Relaxed structures: C2/c Cu6Sn5(110) on Im-3m Fe(100)

1 cell of Cu6Sn5(110) on 8 of Fe(100), with [1-10] along [02-1]; the film is strained by +4.8% and −2.7% in the plane and −0.6% along its normal. The learned potential PET-MAD placed the film on the substrate, for up to three pairs of terminations. DFT then relaxed up to 6 Å on each side of the interface, with the rest of the substrate held and the rest of the film rigid, and the same atoms of each slab alone.

The strained slab of C2/c Cu6Sn5(110) alone (24 Cu and 20 Sn atoms), relaxed in r2SCAN+rVV10:
44
Lattice="2.855 5.7099 0 -8.5649 5.7099 0 0 0 24" pbc="T T F"
Sn -1.481 3.612 6.536
Cu 1.043 3.377 6.644
Sn 2.308 5.606 6.572
Sn -4.139 6.707 6.951
Cu -6.782 6.698 7.109
Sn -6.094 4.164 7.579
Cu -3.525 4.149 7.927
Cu 0.387 7.316 7.906
Cu -5.705 8.742 8.178
Cu -1.853 5.953 8.332
Sn 0.15 2.09 8.812
Cu -5.15 10.896 9.221
Sn 0.65 5.13 9.358
Cu -3.71 7.825 9.365
Cu -5.889 6.571 9.476
Cu -1.685 3.748 9.598
Sn -1.159 8.053 9.848
Cu -5.949 4.301 10.523
Sn -3.537 5.484 10.524
Cu -1.561 1.602 10.915
Sn -5.535 8.814 11.036
Sn -7.485 6.286 11.675
Cu -2.962 7.835 11.822
Cu 1.433 5.132 12.1
Sn -0.943 3.947 12.16
Sn -0.593 7.102 12.972
Cu 1.419 2.855 13.196
Sn -5.115 4.275 13.154
Cu -2.798 5.69 13.177
Cu -0.785 1.577 13.355
Sn -4.586 7.753 13.921
Cu -6.811 6.346 14.297
Cu -2.561 3.542 14.369
Sn 2.337 4.906 14.636
Cu -4.336 5.427 15.328
Cu 0.545 7.018 15.43
Cu -3.713 9.827 15.389
Sn 0.121 2.368 15.751
Sn -1.759 5.699 15.861
Sn -4.231 3.004 16.481
Cu 0.622 4.769 16.52
Cu -3.814 7.571 16.47
Sn -6.231 6.325 17.041
Sn -5.472 9.563 17.432

The interface (24 Cu, 72 Fe and 20 Sn atoms), relaxed in r2SCAN+rVV10:
116
Lattice="2.855 5.7099 0 -8.5649 5.7099 0 0 0 38.4" pbc="T T F"
Fe 0 0 7.299
Fe -2.855 2.855 7.299
Fe 0 2.855 7.299
Fe -5.71 5.71 7.299
Fe -2.855 5.71 7.299
Fe 0 5.71 7.299
Fe -5.71 8.565 7.299
Fe -2.855 8.565 7.299
Fe -1.427 1.428 8.726
Fe -4.282 4.282 8.726
Fe -1.428 4.282 8.726
Fe 1.427 4.282 8.726
Fe -7.137 7.137 8.726
Fe -4.282 7.137 8.726
Fe -1.428 7.137 8.726
Fe -4.282 9.992 8.726
Fe 0 0 10.154
Fe -2.855 2.855 10.154
Fe 0 2.855 10.154
Fe -5.71 5.71 10.154
Fe -2.855 5.71 10.154
Fe 0 5.71 10.154
Fe -5.71 8.565 10.154
Fe -2.855 8.565 10.154
Fe -1.427 1.428 11.581
Fe -4.282 4.282 11.581
Fe -1.428 4.282 11.581
Fe 1.427 4.282 11.581
Fe -7.137 7.137 11.581
Fe -4.282 7.137 11.581
Fe -1.428 7.137 11.581
Fe -4.282 9.992 11.581
Fe 0 0 13.009
Fe -2.855 2.855 13.009
Fe 0 2.855 13.009
Fe -5.71 5.71 13.009
Fe -2.855 5.71 13.009
Fe 0 5.71 13.009
Fe -5.71 8.565 13.009
Fe -2.855 8.565 13.009
Fe -1.424 1.426 14.426
Fe -4.285 4.288 14.433
Fe -1.428 4.29 14.425
Fe 1.426 4.277 14.438
Fe -7.142 7.131 14.431
Fe -4.288 7.141 14.432
Fe -1.427 7.144 14.427
Fe -4.287 9.987 14.438
Fe -0.009 0.009 15.875
Fe -2.85 2.848 15.856
Fe -0.003 2.826 15.861
Fe -5.72 5.728 15.88
Fe -2.859 5.742 15.86
Fe 0.01 5.738 15.855
Fe -5.726 8.528 15.879
Fe -2.854 8.552 15.871
Fe -1.423 4.294 17.21
Fe -1.429 1.418 17.345
Fe -4.267 4.305 17.279
Fe 1.394 4.272 17.269
Fe -7.188 7.143 17.347
Fe -4.279 7.127 17.328
Fe -1.392 7.157 17.305
Fe -4.302 9.958 17.267
Fe -5.778 5.615 18.64
Fe -2.795 2.963 18.678
Fe -2.7 5.681 18.708
Fe -2.871 8.614 18.69
Fe -5.706 8.66 18.747
Fe -5.77 11.239 18.717
Fe -0.101 3.03 18.752
Fe -0.094 5.61 18.769
Cu -4.282 7.061 20.04
Cu -4.294 4.41 20.106
Cu -1.497 1.439 20.153
Sn -7.211 7.013 20.375
Cu -4.104 9.832 20.469
Sn -1.341 7.261 20.574
Sn 1.446 4.344 20.741
Sn -1.74 4.216 20.995
Cu -5.139 3.426 22.139
Cu -0.498 0.584 22.224
Sn -4.521 7.73 22.468
Cu -2.54 2.379 22.74
Sn -6.704 5.306 23.079
Cu -1.905 6.879 23.187
Cu -6.246 9.736 23.257
Sn 0.086 2.708 23.535
Cu -1.89 4.538 24.065
Sn 0.464 5.823 24.154
Cu -6.069 7.534 24.529
Sn -4.309 3.45 24.646
Sn -3.45 6.514 25.28
Cu -1.782 2.353 25.426
Cu -5.952 5.36 25.704
Sn -5.473 9.885 25.765
Sn 0.624 1.61 26.519
Sn -1.083 4.488 26.723
Cu 1.273 5.946 26.811
Cu -3.116 8.802 26.824
Cu -5.301 7.517 26.976
Sn -3.401 2.334 27.531
Cu -2.763 6.6 27.931
Cu 1.417 3.773 27.956
Sn -5.031 5.145 28.235
Cu -0.345 5.734 28.775
Cu -2.521 4.364 29.013
Cu -6.866 7.259 29.032
Sn -4.445 8.346 29.38
Sn 2.29 5.897 29.544
Cu -2.644 2.13 30.131
Sn -0.192 3.232 30.117
Cu -6.715 5.025 30.147
Sn -2.238 6.564 30.703
Sn -4.31 4.093 31.047
Cu 0.208 5.568 31.128

The strained slab of C2/c Cu6Sn5(110) alone (24 Cu and 20 Sn atoms), relaxed in r2SCAN+rVV10:
44
Lattice="2.855 5.7099 0 -8.5649 5.7099 0 0 0 25.6" pbc="T T F"
Sn -7.963 6.571 7.164
Cu -5.854 7.963 7.444
Sn 1.008 4.165 7.972
Sn -0.601 6.914 7.991
Cu -5.561 5.618 8.222
Cu -1.147 2.698 8.267
Cu -4.872 9.971 8.358
Sn -2.946 4.773 8.778
Cu -2.385 9.172 9.317
Cu 1.931 6.225 9.393
Sn -4.533 7.653 9.628
Cu -2.699 2.453 10.244
Cu -2.065 6.856 10.342
Sn -6.949 5.476 10.479
Cu -6.365 9.728 10.523
Sn -0.027 2.663 10.723
Cu -2.086 4.585 11.463
Sn 0.287 5.79 11.45
Cu -6.132 7.587 11.798
Sn -4.521 3.441 11.899
Sn -3.583 6.53 12.582
Cu -1.915 2.369 12.728
Cu -6.085 5.376 13.006
Sn -5.606 9.901 13.066
Sn 0.491 1.626 13.82
Sn -1.216 4.504 14.025
Cu 1.14 5.962 14.112
Cu -3.249 8.819 14.125
Cu -5.434 7.534 14.278
Sn -0.679 8.06 14.832
Cu -2.896 6.616 15.232
Cu 1.284 3.789 15.258
Sn -5.164 5.162 15.537
Cu -0.478 5.75 16.076
Cu -2.654 4.38 16.315
Cu -6.999 7.275 16.333
Sn -4.578 8.363 16.682
Sn 2.158 5.913 16.845
Cu -2.777 2.146 17.433
Sn -0.325 3.249 17.418
Cu -6.848 5.041 17.448
Sn -2.371 6.581 18.004
Sn -4.443 4.11 18.348
Cu 0.075 5.584 18.43

The interface (24 Cu, 72 Fe and 20 Sn atoms), relaxed in r2SCAN+rVV10:
116
Lattice="2.855 5.7099 0 -8.5649 5.7099 0 0 0 38.4" pbc="T T F"
Fe 0 0 7.293
Fe -2.855 2.855 7.293
Fe 0 2.855 7.293
Fe -5.71 5.71 7.293
Fe -2.855 5.71 7.293
Fe 0 5.71 7.293
Fe -5.71 8.565 7.293
Fe -2.855 8.565 7.293
Fe -1.427 1.428 8.72
Fe -4.282 4.282 8.72
Fe -1.428 4.282 8.72
Fe 1.427 4.282 8.72
Fe -7.137 7.137 8.72
Fe -4.282 7.137 8.72
Fe -1.428 7.137 8.72
Fe -4.282 9.992 8.72
Fe 0 0 10.147
Fe -2.855 2.855 10.147
Fe 0 2.855 10.147
Fe -5.71 5.71 10.147
Fe -2.855 5.71 10.147
Fe 0 5.71 10.147
Fe -5.71 8.565 10.147
Fe -2.855 8.565 10.147
Fe -1.427 1.428 11.575
Fe -4.282 4.282 11.575
Fe -1.428 4.282 11.575
Fe 1.427 4.282 11.575
Fe -7.137 7.137 11.575
Fe -4.282 7.137 11.575
Fe -1.428 7.137 11.575
Fe -4.282 9.992 11.575
Fe 0 0 13.002
Fe -2.855 2.855 13.002
Fe 0 2.855 13.002
Fe -5.71 5.71 13.002
Fe -2.855 5.71 13.002
Fe 0 5.71 13.002
Fe -5.71 8.565 13.002
Fe -2.855 8.565 13.002
Fe -1.429 1.427 14.428
Fe -4.28 4.273 14.419
Fe -1.43 4.281 14.43
Fe 1.425 4.287 14.419
Fe -7.139 7.144 14.418
Fe -4.28 7.138 14.418
Fe -1.427 7.133 14.429
Fe -4.281 9.995 14.425
Fe -5.713 5.721 15.849
Fe 0.006 0.022 15.854
Fe -2.847 2.833 15.872
Fe -0.008 2.86 15.866
Fe -2.856 5.705 15.861
Fe -0.005 5.721 15.871
Fe -2.856 8.542 15.854
Fe -5.702 8.564 15.854
Fe -4.291 4.235 17.231
Fe -1.429 1.441 17.326
Fe -1.453 4.303 17.32
Fe 1.443 4.307 17.25
Fe -7.13 7.148 17.286
Fe -4.269 7.137 17.293
Fe -1.45 7.1 17.338
Fe -4.255 10.003 17.278
Fe 0.078 2.981 18.622
Fe -5.617 5.631 18.618
Fe -5.709 8.663 18.641
Fe -3.005 5.606 18.725
Fe 2.795 5.668 18.699
Fe -3.022 2.859 18.771
Fe 0.065 5.723 18.755
Fe -2.728 8.577 18.81
Cu -1.467 4.302 20.107
Cu -7.124 7.164 20.069
Cu 1.486 4.114 20.31
Cu -1.52 6.887 20.343
Sn -4.465 7.144 20.443
Sn -1.258 1.688 20.499
Sn -4.187 10.176 20.516
Sn -4.074 3.719 21.191
Sn -0.06 5.276 22.028
Cu 2.662 5.524 22.129
Sn -2.901 6.251 22.671
Cu -1.689 1.757 23.108
Cu -6.175 4.678 23.052
Sn -5.571 8.783 23.271
Cu -3.699 3.883 23.838
Sn -7.657 6.696 24.159
Cu 1.305 5.324 24.317
Cu -2.989 8.27 24.292
Sn -0.995 3.832 24.504
Sn -0.564 7.176 25.171
Cu -2.948 5.897 25.28
Cu 1.445 3.214 25.555
Sn -5.449 4.766 25.701
Sn -4.527 7.866 26.34
Cu -2.906 3.708 26.494
Sn 2.078 5.52 26.821
Cu -6.971 6.709 26.817
Sn -0.468 2.933 27.548
Sn -2.049 5.817 27.791
Cu 0.201 7.271 27.801
Cu -4.173 10.154 27.907
Cu -6.393 8.849 27.989
Sn -4.527 3.684 28.63
Cu 0.475 5.057 28.924
Cu -3.797 7.909 28.989
Sn -5.996 6.502 29.451
Cu -1.443 7.1 29.928
Cu 0.577 2.869 30.049
Cu -3.501 5.711 30.023
Sn -1.733 1.496 30.443
Sn -5.508 9.547 30.361
Cu -3.336 3.435 30.901
Cu -8.03 6.266 30.884
Sn -1.127 4.739 31.102

The strained slab of C2/c Cu6Sn5(110) alone (24 Cu and 20 Sn atoms), relaxed in r2SCAN+rVV10:
44
Lattice="2.855 5.7099 0 -8.5649 5.7099 0 0 0 25.6" pbc="T T F"
Sn -4.697 7 7.2
Sn -6.8 4.619 7.622
Cu -6.29 9.107 8.139
Sn -0.176 2.313 8.236
Cu -2.232 6.188 8.164
Sn 0.15 5.311 8.833
Sn -1.75 8.6 8.899
Cu -2.153 3.964 9.247
Cu -6.461 6.866 9.22
Cu 2.698 5.578 9.29
Sn -3.956 6.095 10.028
Cu -1.832 1.745 10.314
Cu -6.215 4.657 10.343
Sn -5.614 8.965 10.691
Cu -3.668 3.692 11.281
Cu 1.213 5.306 11.499
Sn -7.866 6.699 11.496
Cu -3.051 8.158 11.457
Sn -0.994 3.891 11.679
Cu -3.045 5.843 12.535
Sn -0.667 7.045 12.465
Cu 1.37 3.152 12.835
Sn -5.525 4.704 12.981
Sn -4.602 7.804 13.62
Cu -2.981 3.646 13.773
Sn 2.003 5.457 14.1
Cu -7.047 6.646 14.097
Sn -0.543 2.87 14.828
Sn -2.125 5.754 15.071
Cu 0.126 7.208 15.081
Cu -4.248 10.091 15.186
Cu -6.468 8.786 15.269
Sn -4.602 3.621 15.91
Cu 0.4 4.995 16.204
Cu -3.872 7.846 16.269
Sn -6.071 6.439 16.731
Cu -1.518 7.037 17.208
Cu 0.501 2.806 17.329
Cu -3.576 5.648 17.302
Sn -5.583 9.484 17.641
Sn -1.808 1.434 17.723
Cu -3.412 3.373 18.18
Cu -8.105 6.204 18.163
Sn -1.203 4.676 18.381
